Relaxed crystal structures

Hf3BeB4C (P-6m2), relaxed in r2SCAN:
{"group": "P-6m2", "cell": {"a": 3.145, "c": 10.423}, "sites": [["Hf", "2g", 0, 0, 0.1679], ["Hf", "1b", 0, 0, 0.5], ["Be", "1c", "1/3", "2/3", 0], ["C", "1e", "2/3", "1/3", 0], ["B", "2h", "1/3", "2/3", 0.3332], ["B", "2i", "2/3", "1/3", 0.3334]]}

ScHf7B8C4 (R3m), relaxed in r2SCAN:
{"group": "R3m", "cell": {"a": 6.407, "c": 18.511}, "sites": [["Sc", "3a", 0, 0, 0.4036], ["Hf", "9b", 0.4994, 0.5006, 0.4034], ["Hf", "3a", 0, 0, 0.5957], ["Hf", "9b", 0.5005, 0.4995, 0.5967], ["B", "3a", 0, 0, 0.1693], ["B", "9b", 0.5, 0.5, 0.1691], ["B", "3a", 0, 0, 0.8315], ["B", "9b", 0.5, 0.5, 0.8311], ["C", "3a", 0, 0, 0.0004], ["C", "9b", 0.501, 0.499, -0.0003]]}
